Relaxed crystal structures

Y6C3Te2 (C2/m), relaxed in r2SCAN:
{"group": "C2/m", "cell": {"a": 6.49, "b": 11.252, "c": 7.405, "beta": 107.13}, "sites": [["Y", "4i", 0.2708, 0, 0.8187], ["Y", "8j", 0.228, 0.1674, 0.1851], ["C", "2a", 0, 0, 0], ["C", "4g", 0, 0.3297, 0], ["Te", "4h", 0, 0.1658, 0.5]]}

FeNbTe3 (P21/m), no spin, relaxed in r2SCAN:
{"group": "P2_1/m", "cell": {"a": 7.654, "b": 3.571, "c": 10.464, "beta": 111.12}, "sites": [["Fe", "2e", 0.0281, 0.25, 0.4005], ["Nb", "2e", 0.9633, 0.25, 0.7991], ["Te", "2e", 0.2119, 0.25, 0.6508], ["Te", "2e", 0.3146, 0.25, 0.3337], ["Te", "2e", 0.7893, 0.25, 1.0052]]}

Cu3Mn3Te8 (R-3m), relaxed in r2SCAN:
{"group": "R-3m", "cell": {"a": 7.913, "c": 19.54}, "sites": [["Cu", "3a", 0, 0, 0], ["Cu", "6c", 0, 0, 0.3767], ["Mn", "9d", 0.5, 0, 0.5], ["Te", "6c", 0, 0, 0.2454], ["Te", "18h", 0.1576, 0.8424, 0.0849]]}

Cu3Sc3Te8 (R-3m), relaxed in r2SCAN:
{"group": "R-3m", "cell": {"a": 8.092, "c": 20.527}, "sites": [["Cu", "3a", 0, 0, 0], ["Cu", "6c", 0, 0, 0.3728], ["Sc", "9d", 0.5, 0, 0.5], ["Te", "6c", 0, 0, 0.2483], ["Te", "18h", 0.1611, 0.8389, 0.08]]}

Cd3Mn2Te5 (I-4m2), relaxed in r2SCAN:
{"group": "I-4m2", "cell": {"a": 4.57, "c": 32.223}, "sites": [["Cd", "2a", 0, 0, 0], ["Cd", "4e", 0, 0, 0.1982], ["Mn", "4e", 0, 0, 0.4009], ["Te", "2c", 0, 0.5, 0.25], ["Te", "4f", 0, 0.5, 0.0522], ["Te", "4f", 0, 0.5, 0.646]]}

Ti3BiTe (P4/nmm), relaxed in r2SCAN:
{"group": "P4/nmm", "origin": 2, "cell": {"a": 3.541, "c": 18.699}, "sites": [["Bi", "2c", 0.25, 0.25, 0.0933], ["Ti", "2c", 0.25, 0.25, 0.8165], ["Ti", "2c", 0.25, 0.25, 0.2548], ["Ti", "2c", 0.25, 0.25, 0.662], ["Te", "2c", 0.25, 0.25, 0.4079]]}

Cu3Zr3Te8 (R-3m), relaxed in r2SCAN:
{"group": "R-3m", "cell": {"a": 8.144, "c": 20.532}, "sites": [["Cu", "3a", 0, 0, 0], ["Cu", "6c", 0, 0, 0.3784], ["Zr", "9d", 0.5, 0, 0.5], ["Te", "6c", 0, 0, 0.2513], ["Te", "18h", 0.1606, 0.8394, 0.0815]]}
